Relaxed structures from a DFT study of HfCp(NMe2)3 adsorbed on fluorinated wurtzite ZnO(10-10), with 11.9 F per nm²

They can include metastable forms and reference structures, such as a clean host or a free molecule. Learned potentials proposed many of the starting structures, and made any amorphous part.

A slab (C11F48H23HfN3O72Zn96), relaxed in r2SCAN+rVV10 with the first 108 atoms held:
254
Lattice="13.9097 0 0 -5.8234 14.46 0 0 0 37" pbc="T T F"
F 13.657 0.016 5
F 5.731 2.426 5
F 11.716 4.836 5
F 3.79 7.246 5
F 9.775 9.656 5
F 1.849 12.066 5
F 2.727 1.533 5.566
F 8.711 3.943 5.566
F 0.785 6.353 5.566
F 6.77 8.763 5.566
F -1.156 11.173 5.566
F 4.829 13.583 5.566
Zn 1.245 0.408 6.164
Zn 7.229 2.818 6.164
Zn -0.696 5.228 6.164
Zn 5.288 7.638 6.164
Zn -2.637 10.048 6.164
Zn 3.347 12.458 6.164
Zn 4.421 1.987 6.353
Zn 10.405 4.397 6.353
Zn 2.48 6.807 6.353
Zn 8.464 9.217 6.353
Zn 0.539 11.627 6.353
Zn 6.523 14.037 6.353
O 8.132 1.248 6.753
O 0.207 3.658 6.753
O 6.191 6.068 6.753
O -1.734 8.478 6.753
O 4.25 10.888 6.753
O -3.675 13.298 6.753
F 5.126 0.111 6.923
F 11.11 2.521 6.923
F 3.185 4.931 6.923
F 9.169 7.341 6.923
F 1.244 9.751 6.923
F 7.228 12.161 6.923
Zn 7.046 0.009 7.645
O 13.606 0.582 7.563
Zn -0.88 2.418 7.645
O 5.681 2.992 7.563
Zn 5.105 4.829 7.645
O 11.665 5.402 7.563
Zn -2.821 7.239 7.645
O 3.74 7.812 7.563
Zn 3.163 9.649 7.645
O 9.724 10.222 7.563
Zn -4.762 12.059 7.645
O 1.798 12.632 7.563
Zn 9.713 1.339 7.679
Zn 1.788 3.749 7.679
Zn 7.772 6.159 7.679
Zn -0.153 8.569 7.679
Zn 5.831 10.979 7.679
Zn -2.094 13.389 7.679
F 2.922 2.118 7.988
F 8.906 4.528 7.988
F 0.981 6.938 7.988
F 6.965 9.348 7.988
F -0.961 11.758 7.988
F 5.024 14.168 7.988
Zn 13.888 0.024 9.412
Zn 5.962 2.434 9.412
Zn 11.947 4.844 9.412
Zn 4.021 7.254 9.412
Zn 10.005 9.664 9.412
Zn 2.08 12.074 9.412
O 6.696 0.603 9.505
O 12.681 3.013 9.505
O 4.755 5.423 9.505
O 10.739 7.833 9.505
O 2.814 10.243 9.505
O 8.798 12.653 9.505
O 9.691 1.833 9.573
O 1.766 4.242 9.573
O 7.75 6.652 9.573
O -0.175 9.062 9.573
O 5.809 11.473 9.573
O -2.116 13.883 9.573
Zn 3 1.22 9.766
Zn 8.985 3.63 9.766
Zn 1.059 6.04 9.766
Zn 7.043 8.45 9.766
Zn -0.882 10.86 9.766
Zn 5.102 13.27 9.766
Zn 8.406 0.615 10.447
Zn 11.454 1.827 10.44
Zn 0.481 3.025 10.447
Zn 3.529 4.237 10.44
Zn 6.465 5.435 10.447
Zn 9.513 6.647 10.44
Zn -1.46 7.845 10.447
Zn 1.588 9.057 10.44
Zn 4.524 10.255 10.447
Zn 7.572 11.467 10.44
Zn -3.401 12.665 10.447
Zn -0.353 13.877 10.44
O 12.227 0.025 10.519
O 1.209 1.193 10.48
O 4.302 2.435 10.519
O 7.193 3.603 10.48
O 10.286 4.845 10.519
O -0.732 6.013 10.48
O 2.361 7.255 10.519
O 5.252 8.423 10.48
O 8.345 9.665 10.519
O -2.673 10.833 10.48
O 0.42 12.075 10.519
O 3.311 13.243 10.48
O 5.233 0.031 12.288
Zn 1.436 0.597 12.342
O 8.146 1.198 12.339
O 11.246 2.432 12.298
Zn 7.4 3.026 12.349
O 0.212 3.575 12.309
O 3.289 4.824 12.297
Zn -0.479 5.415 12.343
O 9.311 7.218 12.331
O -1.694 8.416 12.342
O 1.401 9.651 12.315
Zn -2.442 10.246 12.35
O 4.289 10.813 12.342
O 7.382 12.036 12.318
Zn 3.537 12.631 12.343
O -3.662 13.221 12.329
Zn 4.543 1.866 12.389
Zn 10.531 4.258 12.371
O 6.209 5.987 12.378
Zn 2.604 6.664 12.381
Zn 5.466 7.833 12.352
Zn 8.585 9.053 12.37
Zn 0.649 11.461 12.376
Zn 6.654 13.857 12.367
Zn 9.964 1.165 12.984
Zn 2.002 3.62 13.075
Zn 7.992 6.047 13.127
Zn 0.103 8.428 13.06
Zn 6.07 10.846 13.09
Zn -1.867 13.268 13.054
O 2.747 1.817 13.195
O 8.727 4.229 13.237
O 0.816 6.632 13.219
O 6.799 9.035 13.21
O -1.138 11.466 13.214
O 4.86 13.841 13.18
O 13.667 0.587 13.335
O -2.161 5.419 13.331
O 3.793 7.863 13.335
O 9.792 10.219 13.344
O 1.853 12.657 13.313
Zn 6.902 0.004 13.369
Zn 12.915 2.41 13.392
O 5.756 3.048 13.394
Zn -2.911 7.239 13.406
Zn 3.049 9.683 13.445
Zn 9.046 12.048 13.413
Zn 4.919 4.84 13.454
F 10.028 1.886 14.832
F 1.437 4.254 14.839
F 0.011 9.342 14.836
F 5.899 11.766 14.861
F -2.168 13.987 14.868
Zn 8.927 3.563 15.01
F 7.969 6.903 14.966
Zn 2.761 1.331 15.077
Zn 0.9 6.148 15.12
Zn 6.828 8.554 15.1
Zn -1.117 10.998 15.108
Zn 4.846 13.496 15.108
O 6.44 0.504 15.159
Zn 6.01 2.399 15.232
O 12.685 2.954 15.243
Zn -1.696 4.812 15.163
O 4.29 5.332 15.187
Zn 4.152 7.2 15.201
Zn -3.778 9.629 15.206
Zn 2.207 12.216 15.216
Zn -5.702 14.457 15.188
O 10.735 7.792 15.263
O 2.77 10.36 15.27
O 8.75 12.606 15.254
F 10.276 4.759 15.813
F 4.127 2.503 15.867
F 2.184 7.445 15.862
F 8.201 9.739 15.901
F 12.13 0.069 15.952
O 5.214 8.53 15.978
F 0.296 12.108 15.963
O 3.224 13.593 15.983
O 1.242 1.184 16.103
O -0.695 6.106 16.065
O -2.681 10.883 16.069
O 7.675 2.794 16.166
Zn 9.596 6.634 16.409
Zn 1.515 9.302 16.439
Zn 8.209 0.788 16.49
Zn 11.526 1.989 16.537
Zn 0.403 2.855 16.516
Zn 7.513 11.633 16.469
Zn -0.404 14.009 16.484
Zn -1.599 7.67 16.637
Zn 4.338 10.112 16.56
Zn -3.563 12.49 16.609
Zn 3.647 4.482 16.77
F 1.846 3.889 17.296
F 8.231 5.611 17.298
H 5.603 6.211 17.265
F -0.155 8.821 17.286
F 5.843 11.139 17.288
F -2.039 13.532 17.338
F 9.866 1.682 17.405
F 5.554 3.698 17.678
F 6.749 0.248 17.764
F 12.881 2.499 17.824
Zn 7.619 3.781 17.776
F 10.829 7.183 17.816
F 2.894 9.608 17.793
F 8.857 12.074 17.806
H 3.239 1.976 18.131
C 5.186 6.346 18.263
H 4.971 7.404 18.412
N 3.992 5.5 18.498
H 2.696 7.187 18.469
H 1.937 5.647 18.895
H 6.028 6.12 18.958
C 2.832 6.253 19.02
C 3.532 2.142 19.156
H 5.388 0.941 19.335
H 7.407 1.609 19.733
N 7.378 3.739 19.699
C 4.664 1.599 19.793
Hf 5.078 4.087 19.764
H 1.949 3.521 19.879
H 7.887 5.794 19.95
H 8.965 2.368 20.076
C 2.85 2.962 20.082
H 9.238 4.676 20.146
H 2.941 6.5 20.081
C 7.884 2.451 20.231
C 8.168 4.816 20.338
H 4.976 7.289 20.52
C 4.673 2.066 21.132
H 7.697 2.381 21.309
C 3.547 2.904 21.312
H 8.012 4.814 21.421
N 5.283 5.365 21.37
C 5.297 6.818 21.443
H 6.301 7.197 21.686
H 5.402 1.8 21.883
H 3.272 3.419 22.219
H 4.622 7.169 22.236
H 5.695 3.793 22.741
C 5.557 4.872 22.714
H 6.475 5.327 23.112
H 4.746 5.132 23.41

A slab (C11F48H23HfN3O72Zn96), relaxed in r2SCAN+rVV10 with the first 108 atoms held:
254
Lattice="13.9097 0 0 -5.8234 14.46 0 0 0 37" pbc="T T F"
F 13.657 0.016 5
F 5.731 2.426 5
F 11.716 4.836 5
F 3.79 7.246 5
F 9.775 9.656 5
F 1.849 12.066 5
F 2.727 1.533 5.566
F 8.711 3.943 5.566
F 0.785 6.353 5.566
F 6.77 8.763 5.566
F -1.156 11.173 5.566
F 4.829 13.583 5.566
Zn 1.245 0.408 6.164
Zn 7.229 2.818 6.164
Zn -0.696 5.228 6.164
Zn 5.288 7.638 6.164
Zn -2.637 10.048 6.164
Zn 3.347 12.458 6.164
Zn 4.421 1.987 6.353
Zn 10.405 4.397 6.353
Zn 2.48 6.807 6.353
Zn 8.464 9.217 6.353
Zn 0.539 11.627 6.353
Zn 6.523 14.037 6.353
O 8.132 1.248 6.753
O 0.207 3.658 6.753
O 6.191 6.068 6.753
O -1.734 8.478 6.753
O 4.25 10.888 6.753
O -3.675 13.298 6.753
F 5.126 0.111 6.923
F 11.11 2.521 6.923
F 3.185 4.931 6.923
F 9.169 7.341 6.923
F 1.244 9.751 6.923
F 7.228 12.161 6.923
Zn 7.046 0.009 7.645
O 13.606 0.582 7.563
Zn -0.88 2.418 7.645
O 5.681 2.992 7.563
Zn 5.105 4.829 7.645
O 11.665 5.402 7.563
Zn -2.821 7.239 7.645
O 3.74 7.812 7.563
Zn 3.163 9.649 7.645
O 9.724 10.222 7.563
Zn -4.762 12.059 7.645
O 1.798 12.632 7.563
Zn 9.713 1.339 7.679
Zn 1.788 3.749 7.679
Zn 7.772 6.159 7.679
Zn -0.153 8.569 7.679
Zn 5.831 10.979 7.679
Zn -2.094 13.389 7.679
F 2.922 2.118 7.988
F 8.906 4.528 7.988
F 0.981 6.938 7.988
F 6.965 9.348 7.988
F -0.961 11.758 7.988
F 5.024 14.168 7.988
Zn 13.888 0.024 9.412
Zn 5.962 2.434 9.412
Zn 11.947 4.844 9.412
Zn 4.021 7.254 9.412
Zn 10.005 9.664 9.412
Zn 2.08 12.074 9.412
O 6.696 0.603 9.505
O 12.681 3.013 9.505
O 4.755 5.423 9.505
O 10.739 7.833 9.505
O 2.814 10.243 9.505
O 8.798 12.653 9.505
O 9.691 1.833 9.573
O 1.766 4.242 9.573
O 7.75 6.652 9.573
O -0.175 9.062 9.573
O 5.809 11.473 9.573
O -2.116 13.883 9.573
Zn 3 1.22 9.766
Zn 8.985 3.63 9.766
Zn 1.059 6.04 9.766
Zn 7.043 8.45 9.766
Zn -0.882 10.86 9.766
Zn 5.102 13.27 9.766
Zn 8.406 0.615 10.447
Zn 11.454 1.827 10.44
Zn 0.481 3.025 10.447
Zn 3.529 4.237 10.44
Zn 6.465 5.435 10.447
Zn 9.513 6.647 10.44
Zn -1.46 7.845 10.447
Zn 1.588 9.057 10.44
Zn 4.524 10.255 10.447
Zn 7.572 11.467 10.44
Zn -3.401 12.665 10.447
Zn -0.353 13.877 10.44
O 12.227 0.025 10.519
O 1.209 1.193 10.48
O 4.302 2.435 10.519
O 7.193 3.603 10.48
O 10.286 4.845 10.519
O -0.732 6.013 10.48
O 2.361 7.255 10.519
O 5.252 8.423 10.48
O 8.345 9.665 10.519
O -2.673 10.833 10.48
O 0.42 12.075 10.519
O 3.311 13.243 10.48
Zn 1.465 0.584 12.34
O 8.144 1.176 12.326
O 11.211 2.426 12.286
Zn 7.405 3.006 12.339
O 0.226 3.614 12.337
O 3.314 4.862 12.297
O 6.194 5.993 12.315
O 9.265 7.22 12.288
Zn 5.473 7.827 12.35
Zn -2.451 10.245 12.348
O 7.377 12.035 12.326
Zn 3.561 12.636 12.346
O -3.624 13.223 12.342
O -0.553 14.458 12.322
Zn 4.54 1.82 12.374
Zn 10.518 4.256 12.365
Zn -0.481 5.46 12.355
Zn 2.567 6.681 12.397
O -1.697 8.402 12.371
Zn 8.598 9.067 12.367
O 1.391 9.621 12.351
O 4.275 10.798 12.352
Zn 0.681 11.458 12.364
Zn 6.643 13.845 12.366
Zn 9.941 1.187 13.042
Zn 2.03 3.626 13.035
Zn 7.982 6.014 13.061
Zn 6.078 10.806 13.064
Zn -1.843 13.239 13.096
O 2.746 1.827 13.195
O 8.736 4.213 13.191
Zn 0.075 8.463 13.181
O 6.815 9.013 13.198
O -1.107 11.436 13.188
O 4.864 13.859 13.216
O -0.227 0.575 13.293
Zn 12.907 2.368 13.306
O 5.725 3.029 13.328
O -2.178 5.459 13.33
O 0.789 6.639 13.326
O 3.799 7.837 13.348
O -4.131 10.268 13.311
O 1.883 12.637 13.334
Zn 4.97 4.859 13.412
Zn 10.92 7.263 13.399
Zn -4.866 12.085 13.44
Zn 1.121 14.456 13.405
Zn 3.045 9.655 13.485
F 2.074 4.435 14.847
F 9.635 1.879 14.867
F 7.493 6.588 14.888
F 5.859 11.65 14.857
F -2.056 14.168 14.865
F -0.013 9.237 15.03
Zn 2.737 1.443 15.111
O 12.472 2.804 15.12
Zn 8.761 3.675 15.052
Zn -1.841 4.686 15.053
O 10.211 7.757 15.102
Zn 6.984 8.519 15.081
Zn -1.06 10.915 15.071
Zn 4.896 13.417 15.117
Zn 0.089 0.184 15.208
O 6.664 0.594 15.239
Zn 6.105 2.441 15.172
Zn 0.981 6.132 15.197
Zn 4.231 7.283 15.204
Zn -3.769 9.621 15.193
Zn 2.242 12.062 15.197
O 4.771 5.428 15.268
O 8.755 12.789 15.251
O 2.85 10.24 15.354
F 0.279 12.207 15.79
F 4.21 2.48 15.93
F 10.226 4.735 15.86
F 2.284 7.431 15.879
F 8.19 9.875 15.867
O -2.729 11.004 15.859
F 12.114 0.062 16.002
O 1.129 1.526 16.014
O 5.386 8.513 16.008
O 7.243 3.617 16.077
O 3.321 13.326 16.066
O -0.332 5.164 16.151
Zn -0.375 14.074 16.442
Zn 11.423 1.998 16.515
Zn 0.315 3.2 16.46
Zn 3.659 4.4 16.525
Zn 6.478 5.312 16.519
Zn 9.703 6.643 16.519
Zn 4.62 10.184 16.482
Zn 7.613 11.75 16.486
Zn -3.527 12.583 16.523
Zn 8.275 0.481 16.585
Zn 1.81 9.314 16.842
F 9.792 1.51 17.349
F 8.037 6.266 17.344
F 5.971 11.334 17.326
F -2.005 13.551 17.301
F 1.999 4.035 17.367
H -1.131 9.181 17.357
H -0.914 10.946 17.437
F 12.674 2.938 17.749
F -2.634 6.555 17.651
F 6.798 0.019 17.793
F 5.077 4.804 17.799
F 0.433 7.392 17.786
F 8.989 12.142 17.811
Zn -0.844 5.756 17.87
F 3.454 9.62 17.901
C -0.784 10.007 17.979
H 1.203 11.854 18.052
H 2.356 6.247 18.292
H 3.86 7.194 18.264
N 0.623 9.823 18.379
H -1.46 10.087 18.841
C 3.127 6.698 18.915
C 1.15 11.118 18.864
H 2.154 10.983 19.261
H 3.649 5.892 19.441
H 0.509 11.559 19.632
H 1.4 4.909 19.707
N -0.49 5.896 19.771
Hf 0.601 7.994 19.779
N 2.573 7.66 19.867
H 4.429 8.613 19.935
H 0.034 3.854 20.07
H -2.534 6.368 20.095
H 11.75 4.644 20.156
C 0.452 4.853 20.239
C -1.793 5.642 20.422
C 3.682 8.212 20.627
H -0.915 10.609 20.801
H 4.167 7.436 21.235
C -0.453 9.745 21.248
H 0.646 4.959 21.314
H -2.137 8.3 21.347
H 3.368 9.022 21.278
H -1.716 5.675 21.513
C -1.102 8.532 21.55
H 1.642 10.415 21.578
C 0.894 9.644 21.673
C -0.157 7.683 22.177
C 1.064 8.374 22.264
H -0.333 6.685 22.541
H 1.976 7.977 22.678

A slab (C11F48H23HfN3O72Zn96), relaxed in r2SCAN+rVV10 with the first 108 atoms held:
254
Lattice="13.9097 0 0 -5.8234 14.46 0 0 0 37" pbc="T T F"
F 13.657 0.016 5
F 5.731 2.426 5
F 11.716 4.836 5
F 3.79 7.246 5
F 9.775 9.656 5
F 1.849 12.066 5
F 2.727 1.533 5.566
F 8.711 3.943 5.566
F 0.785 6.353 5.566
F 6.77 8.763 5.566
F -1.156 11.173 5.566
F 4.829 13.583 5.566
Zn 1.245 0.408 6.164
Zn 7.229 2.818 6.164
Zn -0.696 5.228 6.164
Zn 5.288 7.638 6.164
Zn -2.637 10.048 6.164
Zn 3.347 12.458 6.164
Zn 4.421 1.987 6.353
Zn 10.405 4.397 6.353
Zn 2.48 6.807 6.353
Zn 8.464 9.217 6.353
Zn 0.539 11.627 6.353
Zn 6.523 14.037 6.353
O 8.132 1.248 6.753
O 0.207 3.658 6.753
O 6.191 6.068 6.753
O -1.734 8.478 6.753
O 4.25 10.888 6.753
O -3.675 13.298 6.753
F 5.126 0.111 6.923
F 11.11 2.521 6.923
F 3.185 4.931 6.923
F 9.169 7.341 6.923
F 1.244 9.751 6.923
F 7.228 12.161 6.923
Zn 7.046 0.009 7.645
O 13.606 0.582 7.563
Zn -0.88 2.418 7.645
O 5.681 2.992 7.563
Zn 5.105 4.829 7.645
O 11.665 5.402 7.563
Zn -2.821 7.239 7.645
O 3.74 7.812 7.563
Zn 3.163 9.649 7.645
O 9.724 10.222 7.563
Zn -4.762 12.059 7.645
O 1.798 12.632 7.563
Zn 9.713 1.339 7.679
Zn 1.788 3.749 7.679
Zn 7.772 6.159 7.679
Zn -0.153 8.569 7.679
Zn 5.831 10.979 7.679
Zn -2.094 13.389 7.679
F 2.922 2.118 7.988
F 8.906 4.528 7.988
F 0.981 6.938 7.988
F 6.965 9.348 7.988
F -0.961 11.758 7.988
F 5.024 14.168 7.988
Zn 13.888 0.024 9.412
Zn 5.962 2.434 9.412
Zn 11.947 4.844 9.412
Zn 4.021 7.254 9.412
Zn 10.005 9.664 9.412
Zn 2.08 12.074 9.412
O 6.696 0.603 9.505
O 12.681 3.013 9.505
O 4.755 5.423 9.505
O 10.739 7.833 9.505
O 2.814 10.243 9.505
O 8.798 12.653 9.505
O 9.691 1.833 9.573
O 1.766 4.242 9.573
O 7.75 6.652 9.573
O -0.175 9.062 9.573
O 5.809 11.473 9.573
O -2.116 13.883 9.573
Zn 3 1.22 9.766
Zn 8.985 3.63 9.766
Zn 1.059 6.04 9.766
Zn 7.043 8.45 9.766
Zn -0.882 10.86 9.766
Zn 5.102 13.27 9.766
Zn 8.406 0.615 10.447
Zn 11.454 1.827 10.44
Zn 0.481 3.025 10.447
Zn 3.529 4.237 10.44
Zn 6.465 5.435 10.447
Zn 9.513 6.647 10.44
Zn -1.46 7.845 10.447
Zn 1.588 9.057 10.44
Zn 4.524 10.255 10.447
Zn 7.572 11.467 10.44
Zn -3.401 12.665 10.447
Zn -0.353 13.877 10.44
O 12.227 0.025 10.519
O 1.209 1.193 10.48
O 4.302 2.435 10.519
O 7.193 3.603 10.48
O 10.286 4.845 10.519
O -0.732 6.013 10.48
O 2.361 7.255 10.519
O 5.252 8.423 10.48
O 8.345 9.665 10.519
O -2.673 10.833 10.48
O 0.42 12.075 10.519
O 3.311 13.243 10.48
O 5.289 0.003 12.316
Zn 1.437 0.601 12.349
O 8.173 1.175 12.343
O 11.264 2.405 12.316
Zn 7.428 2.995 12.345
O 0.222 3.584 12.328
O 3.297 4.846 12.288
Zn -0.509 5.418 12.341
O 6.206 6.016 12.336
O 9.302 7.257 12.297
Zn 5.478 7.847 12.348
O -1.721 8.399 12.315
O 1.333 9.642 12.291
Zn -2.427 10.234 12.342
O 7.371 12.045 12.324
O -3.632 13.235 12.341
Zn 4.537 1.811 12.375
Zn 10.527 4.222 12.372
Zn 2.594 6.675 12.382
Zn 8.57 9.076 12.384
O 4.275 10.823 12.364
Zn 0.667 11.492 12.386
Zn 3.521 12.669 12.357
Zn 6.632 13.875 12.375
Zn 2.022 3.609 13.035
Zn 8.019 6 13.005
Zn 9.951 1.223 13.095
Zn 0.059 8.441 13.096
Zn 6.057 10.867 13.12
Zn -1.837 13.247 13.062
O 2.749 1.812 13.211
O 8.737 4.213 13.195
O 0.805 6.635 13.203
O -1.126 11.445 13.221
O 4.847 13.871 13.22
O 13.669 0.584 13.34
O 5.746 2.997 13.317
O 11.723 5.411 13.332
O 6.773 9.049 13.279
O -4.11 10.241 13.328
O 1.855 12.686 13.349
Zn 12.926 2.414 13.417
Zn 4.975 4.799 13.355
Zn 10.971 7.234 13.387
O 3.811 7.868 13.365
Zn 2.993 9.671 13.398
Zn -4.855 12.063 13.402
Zn 6.933 0.048 13.455
F 8.043 6.76 14.83
F -1.925 14.164 14.835
F 9.793 2.154 14.863
F 1.738 4.314 14.856
F -0.476 9.067 14.896
F 6.043 11.78 14.916
Zn 2.766 1.359 15.111
Zn 8.716 3.871 15.128
Zn 0.815 6.078 15.067
Zn 6.932 8.419 15.091
O 2.32 10.164 15.11
Zn -1.051 10.985 15.121
Zn 4.863 13.387 15.112
Zn 6.094 2.58 15.232
Zn -1.831 4.83 15.19
O 4.539 5.284 15.154
Zn 4.12 7.166 15.153
O 10.768 7.789 15.235
Zn -3.651 9.637 15.161
Zn 2.205 12.026 15.229
Zn -5.724 14.448 15.2
O 6.659 0.721 15.279
O 12.634 2.981 15.257
O 8.801 12.614 15.26
F 8.331 9.593 15.832
F 12.078 0.11 15.893
F 2.247 7.18 15.861
F 0.231 12.28 15.863
F 4.179 2.462 15.973
O 7.097 3.963 16.008
F 10.188 4.909 15.952
O 3.273 13.328 16.033
O 1.199 1.236 16.065
O -0.707 6.029 16.091
O -2.635 10.912 16.078
O 5.652 7.65 16.229
Zn 7.63 11.474 16.388
Zn -0.439 14.133 16.449
Zn 11.387 1.999 16.463
Zn 3.479 4.373 16.493
Zn 6.259 5.624 16.538
Zn 9.621 6.843 16.531
Zn -1.479 7.72 16.525
Zn 1.757 9.096 16.538
Zn 8.208 0.452 16.598
Zn 0.314 2.835 16.616
Zn -3.551 12.476 16.645
F 6.186 10.489 17.175
F 9.72 1.496 17.286
F 1.833 3.886 17.325
F 0.086 8.678 17.343
F -2.116 13.639 17.282
F 7.968 6.473 17.369
F 3.357 8.894 17.632
Zn 5.323 8.785 17.74
F 6.735 0.021 17.815
F 12.729 2.426 17.806
F 4.757 5.131 17.776
F -2.927 7.404 17.808
F 8.858 11.99 17.81
H 1.626 11.119 17.911
H 3.992 11.748 18.038
C 1.577 11.249 19.015
C 3.892 11.803 19.131
H 1.303 12.301 19.164
H 1.018 8.274 19.273
H 3.029 6.512 19.435
H 6.971 7.02 19.434
H 7.706 9.2 19.391
H 0.775 10.613 19.387
H 3.709 12.852 19.4
N 2.837 10.928 19.625
H 4.866 11.538 19.569
H 5.275 6.576 19.664
N 5.654 8.681 19.67
H 6.654 10.572 19.742
C 6.05 7.277 19.967
C 6.838 9.526 19.976
C 1.617 8.075 20.149
C 2.676 7.149 20.234
Hf 3.736 9.419 20.606
H 6.245 7.153 21.039
H 7.095 9.445 21.036
C 1.482 8.706 21.408
C 3.189 7.192 21.557
H 0.772 9.48 21.659
H 3.775 12.322 21.848
H 3.998 6.591 21.943
N 4.58 10.41 22.156
C 2.445 8.151 22.285
C 4.372 11.78 22.58
H 5.328 12.306 22.707
H 5.476 8.626 22.838
C 5.32 9.663 23.153
H 2.595 8.421 23.319
H 6.312 10.101 23.327
H 3.846 11.823 23.545
H 4.797 9.642 24.121
